Relaxed structures: P3121 BeF2(10-11) on F-43m GaP(110)

3 cells of BeF2(10-11) on 4 of GaP(110), with [2-1-1-3] along [1-1-2]; the film is strained by −3.1% and −3.8% in the plane and +1.4% along its normal. The learned potential PET-MAD placed the film on the substrate, for up to three pairs of terminations. DFT then relaxed up to 6 Å on each side of the interface, with the rest of the substrate held and the rest of the film rigid, and the same atoms of each slab alone.

The interface (54 Be, 108 F, 40 Ga and 40 P atoms), relaxed in r2SCAN+rVV10:
242
Lattice="3.8427 5.4344 0 -11.5282 5.4344 0 0 0 51.2" pbc="T T F"
P -0.006 1.202 6.794
P -7.692 6.637 6.794
P -3.849 6.637 6.794
P -0.006 6.637 6.794
Ga -1.927 2.338 7.394
Ga -9.613 7.773 7.394
Ga -5.77 7.773 7.394
Ga -1.927 7.773 7.394
Ga 0 0.001 8.843
Ga -7.686 5.435 8.843
Ga -3.843 5.435 8.843
Ga -0.001 5.435 8.843
P -5.766 4.078 8.929
P -1.923 4.078 8.929
P 1.919 4.078 8.929
P -5.766 9.512 8.929
P -0.001 1.336 10.82
P -7.686 6.77 10.82
P -3.843 6.77 10.82
P -0.001 6.77 10.82
Ga -1.92 2.704 10.858
Ga -9.606 8.138 10.858
Ga -5.763 8.138 10.858
Ga -1.92 8.138 10.858
Ga 0 0 12.756
P -5.764 4.076 12.756
P -1.921 4.076 12.756
P 1.921 4.076 12.756
Ga -7.685 5.434 12.756
Ga -3.843 5.434 12.756
Ga 0 5.434 12.756
P -5.764 9.51 12.756
P 0 1.359 14.678
Ga -5.764 2.717 14.678
Ga -1.921 2.717 14.678
Ga 1.921 2.717 14.678
P -7.685 6.793 14.678
P -3.843 6.793 14.678
P 0 6.793 14.678
Ga -5.764 8.152 14.678
Ga 0 0 16.599
P -5.764 4.076 16.599
P -1.921 4.076 16.599
P 1.921 4.076 16.599
Ga -7.685 5.434 16.599
Ga -3.843 5.434 16.599
Ga 0 5.434 16.599
P -5.764 9.51 16.599
P 0 1.359 18.52
Ga -5.764 2.717 18.52
Ga -1.921 2.717 18.52
Ga 1.921 2.717 18.52
P -7.685 6.793 18.52
P -3.843 6.793 18.52
P 0 6.793 18.52
Ga -5.764 8.152 18.52
Ga -0.019 0.014 20.442
P 1.899 4.089 20.445
Ga -7.689 5.412 20.397
Ga -3.838 5.408 20.444
Ga -0.024 5.452 20.444
P -5.777 9.518 20.394
P -5.772 4.042 20.504
P -1.922 4.051 20.47
P -7.707 6.864 22.259
Ga -5.733 8.139 22.282
P -0.016 1.388 22.381
Ga 1.891 2.764 22.407
P -3.86 6.742 22.39
P -0.023 6.831 22.404
Ga -1.934 2.758 22.474
Ga -1.984 8.144 22.51
Ga -7.787 5.155 23.76
Ga -0.006 5.05 23.893
Ga -7.664 10.506 23.913
Ga -3.857 5.248 24.21
P -5.747 9.306 24.262
P -1.933 3.937 24.526
P 1.936 3.936 24.456
P -5.896 4.066 24.514
F -3.78 6.328 25.942
F 0.414 2.181 26.496
F -6.825 10.337 26.558
Be -6.826 3.964 26.71
F -4.455 9.239 26.991
F -8.564 6.498 27.098
F -6.455 7.816 27.057
F -3.934 4.179 27.174
F 2.446 5.911 27.192
F -6.382 5.332 27.308
Be -3.54 5.672 27.289
Be -6.032 9.308 27.263
Be -9.794 7.368 27.356
F -6.058 2.874 27.504
F -1.994 5.554 27.631
F -0.02 7.158 27.61
Be -0.443 1.587 27.66
F 0.351 4.661 27.734
Be -0.568 5.792 27.696
Be -7.131 6.639 27.717
F -9.138 8.742 27.728
Be -4.604 3.071 27.943
Be 1.91 4.719 27.986
F 0.857 1.29 28.503
F -1.275 2.499 28.638
F -4.098 6.276 28.603
F -6.235 9.552 28.81
F -7.133 6.799 29.286
F -4.511 3.327 29.451
F 2.072 5.096 29.476
Be -3.864 6.21 30.145
Be -1.204 2.559 30.192
F -7.204 4.562 30.294
F -0.727 6.41 30.257
Be -6.296 9.731 30.305
F 1.856 2.772 30.362
Be -4.11 2.427 30.634
F -0.675 3.961 30.607
F -2.842 5.146 30.649
Be -6.745 6.016 30.575
F -3.229 7.538 30.625
Be 2.358 4.182 30.689
F -9.617 5.692 30.743
F -0.287 1.516 30.841
F -2.595 2.359 30.816
F -5.21 5.936 30.807
F -5.407 8.643 30.933
F -7.675 9.537 30.953
Be -1.358 5.248 31.09
Be -10.292 7.017 31.109
Be -3.902 8.829 31.121
F -4.747 2.941 31.929
F 1.658 4.752 31.929
F -7.308 6.564 31.929
F -7.535 3.692 32.611
F -1.13 5.503 32.611
F -10.096 7.315 32.611
Be -4.461 3.008 33.449
Be 1.943 4.819 33.449
Be -7.023 6.631 33.449
F -1.296 3.213 33.51
F -10.263 5.024 33.51
F -3.858 6.836 33.51
F -1.302 0.759 33.812
F -3.863 4.382 33.812
F -6.425 8.005 33.812
F -3.45 1.954 33.912
Be -0.854 4.645 33.863
F -6.012 5.577 33.912
Be -9.82 6.456 33.863
Be -3.416 8.268 33.863
F -8.574 9.2 33.912
F -5.763 2.775 34.215
F 0.642 4.586 34.215
F -8.325 6.398 34.215
Be -1.957 2.066 34.276
Be -4.519 5.689 34.276
Be -7.081 9.312 34.276
F 0.987 1.561 35.116
F -1.574 5.184 35.116
F -4.136 8.807 35.116
F -1.801 2.312 35.797
F -4.362 5.935 35.797
F -6.924 9.558 35.797
Be -1.289 5.251 36.636
Be -10.255 7.063 36.636
Be -3.851 8.874 36.636
F -4.529 3.645 36.697
F 1.876 5.456 36.697
F -7.09 7.268 36.697
Be -1.524 1.453 37.05
F 1.871 3.002 36.999
F -7.096 4.814 36.999
Be -4.086 5.076 37.05
F -0.691 6.625 36.999
Be -6.648 8.699 37.05
F -0.278 4.197 37.099
F -9.244 6.009 37.099
F -2.84 7.82 37.099
F -0.029 1.395 37.402
F -2.591 5.018 37.402
F -5.152 8.641 37.402
Be -5.19 2.497 37.463
Be 1.215 4.309 37.463
Be -7.751 6.12 37.463
F -2.245 1.992 38.303
F -4.807 5.615 38.303
F -7.369 9.238 38.303
F -5.033 2.743 38.984
F 1.372 4.555 38.984
F -7.595 6.366 38.984
Be -1.935 2.051 39.817
F 1.243 2.238 39.795
F -7.724 4.05 39.795
Be -4.496 5.674 39.817
F -1.319 5.861 39.795
Be -7.058 9.297 39.817
F -1.338 3.415 40.189
Be 1.649 3.658 40.21
F -10.304 5.227 40.189
Be -7.317 5.47 40.21
F -3.9 7.038 40.189
Be -0.913 7.281 40.21
F -0.92 0.993 40.27
F -3.481 4.616 40.27
F -6.043 8.239 40.27
Be 0.588 1.123 40.631
F -3.247 1.818 40.609
Be -1.974 4.746 40.631
F -5.809 5.441 40.609
Be -4.536 8.369 40.631
F -8.371 9.064 40.609
F 0.902 4.132 41.471
F -8.065 5.943 41.471
F -1.66 7.755 41.471
F 0.778 1.474 42.103
F -1.784 5.097 42.103
F -4.346 8.72 42.103
Be -5.248 2.552 42.979
F -4.588 3.972 43.032
Be 1.157 4.363 42.979
F 1.817 5.784 43.032
Be -7.81 6.175 42.979
F -7.15 7.596 43.032
F -1.914 2.873 43.098
F -4.476 6.496 43.098
F -7.037 10.119 43.098
Be -2.643 1.649 43.328
Be -5.205 5.272 43.328
Be -7.767 8.895 43.328
Be -1.631 4.403 43.53
Be -10.597 6.215 43.53
Be -4.192 8.026 43.53
F 2.288 3.455 43.553
F -6.678 5.266 43.553
F -0.274 7.078 43.553
F -0.084 4.355 43.817
F -9.05 6.166 43.817
F -2.645 7.978 43.817
F 0.06 1.295 44.549
F -2.502 4.918 44.549
F -5.064 8.541 44.549

The strained slab of P3121 BeF2(10-11) alone (54 Be and 108 F atoms), relaxed in r2SCAN+rVV10:
162
Lattice="3.8427 5.4344 0 -11.5282 5.4344 0 0 0 32" pbc="T T F"
F -3.795 6.814 6.88
F 0.211 2.389 7.088
F -10.64 5.031 7.051
F -6.655 7.983 7.647
F -4.094 4.385 7.714
F 2.301 6.037 7.801
F -8.751 6.667 7.78
F -6.64 5.469 7.913
Be -9.998 7.533 7.928
Be -3.677 5.896 7.967
Be -6.372 9.471 7.996
Be -7.215 4.112 8.06
Be -0.629 1.749 8.238
F 2.179 3.492 8.224
F -6.193 3.078 8.312
Be -7.321 6.832 8.329
F -0.202 7.325 8.268
F -4.78 9.374 8.321
F -2.168 5.662 8.54
Be -4.667 3.288 8.55
F 0.194 4.875 8.608
Be 1.766 4.882 8.643
Be -0.759 5.995 8.649
F 0.667 1.467 9.084
F -1.482 2.626 9.248
F -4.361 6.32 9.337
F -6.933 9.7 9.467
F -7.238 6.937 9.908
F -4.546 3.524 10.075
F 2.086 5.205 10.121
Be -1.37 2.684 10.794
Be -4.036 6.328 10.828
F -0.885 6.544 10.81
F -7.274 4.693 10.883
Be -6.559 9.861 10.927
F 1.757 2.892 10.964
Be -4.245 2.577 11.242
F -0.847 4.092 11.207
Be -6.863 6.165 11.202
F -3.364 7.671 11.244
Be 2.257 4.29 11.345
F -3.01 5.274 11.335
F -9.796 5.809 11.297
F -0.428 1.661 11.431
F -5.526 8.803 11.356
F -2.743 2.449 11.468
F -5.356 6.103 11.564
Be 1.09 1.715 11.692
Be -1.522 5.375 11.691
Be -4.042 8.974 11.695
F -7.811 9.632 11.792
F -4.932 3.071 12.522
F 1.473 4.883 12.522
F -7.494 6.694 12.522
F 1.247 2.01 13.204
F -7.72 3.822 13.204
F -1.315 5.633 13.204
Be -4.646 3.138 14.042
Be 1.758 4.95 14.042
Be -7.208 6.761 14.042
F -1.482 3.343 14.104
F -10.448 5.155 14.104
F -4.043 6.966 14.104
F -1.487 0.889 14.406
F -4.049 4.512 14.406
F -6.61 8.135 14.406
F -3.635 2.084 14.506
Be -1.039 4.775 14.456
F -6.197 5.707 14.506
Be -10.005 6.586 14.456
Be -3.601 8.398 14.456
F -8.759 9.33 14.506
F -5.948 2.905 14.808
F 0.457 4.716 14.808
F -8.51 6.528 14.808
Be -2.143 2.196 14.87
Be -4.704 5.819 14.87
Be -7.266 9.442 14.87
F 0.802 1.691 15.709
F -1.76 5.314 15.709
F -4.321 8.937 15.709
F -1.986 2.442 16.391
F -4.548 6.065 16.391
F -7.109 9.688 16.391
Be 1.088 1.758 17.229
Be -1.474 5.381 17.229
Be -4.036 9.004 17.229
F -4.714 3.775 17.291
F 1.691 5.586 17.291
F -7.276 7.398 17.291
Be -1.71 1.583 17.643
F 1.685 3.132 17.593
F -7.281 4.944 17.593
Be -4.271 5.206 17.643
F -0.876 6.755 17.593
Be -6.833 8.829 17.643
F -0.463 4.327 17.693
F -9.429 6.139 17.693
F -3.025 7.95 17.693
F -0.214 1.525 17.995
F -2.776 5.148 17.995
F -5.338 8.771 17.995
Be -5.375 2.627 18.057
Be 1.03 4.439 18.057
Be -7.937 6.25 18.057
F -2.43 2.123 18.896
F -4.992 5.746 18.896
F -7.554 9.369 18.896
F -5.218 2.874 19.578
F 1.186 4.685 19.578
F -7.78 6.497 19.578
Be -2.12 2.181 20.41
F 1.057 2.368 20.388
F -7.909 4.18 20.388
Be -4.682 5.804 20.41
F -1.505 5.991 20.388
Be -7.243 9.427 20.41
F -1.523 3.546 20.782
Be 1.464 3.789 20.803
F -10.489 5.357 20.782
Be -7.503 5.6 20.803
F -4.085 7.168 20.782
Be -1.098 7.412 20.803
F -1.105 1.124 20.863
F -3.667 4.747 20.863
F -6.228 8.37 20.863
Be 0.403 1.253 21.224
F -3.432 1.948 21.203
Be -2.159 4.876 21.224
F -5.994 5.571 21.203
Be -4.721 8.499 21.224
F -8.556 9.194 21.203
F 0.716 4.262 22.065
F -8.25 6.074 22.065
F -1.845 7.885 22.065
F 0.593 1.604 22.697
F -1.969 5.227 22.697
F -4.531 8.85 22.697
Be -5.433 2.682 23.572
F -4.773 4.103 23.625
Be 0.971 4.493 23.572
F 1.631 5.914 23.625
Be -7.995 6.305 23.572
F -7.335 7.726 23.625
F -2.099 3.004 23.691
F -4.661 6.627 23.691
F -7.223 10.249 23.691
Be -2.829 1.779 23.922
Be -5.391 5.402 23.922
Be -7.952 9.025 23.922
F 2.103 3.585 24.147
Be -1.816 4.534 24.124
F -6.864 5.396 24.147
Be -10.782 6.345 24.124
F -0.459 7.208 24.147
Be -4.378 8.156 24.124
F -0.269 4.485 24.411
F -9.235 6.296 24.411
F -2.831 8.108 24.411
F -0.126 1.425 25.143
F -2.687 5.048 25.143
F -5.249 8.671 25.143
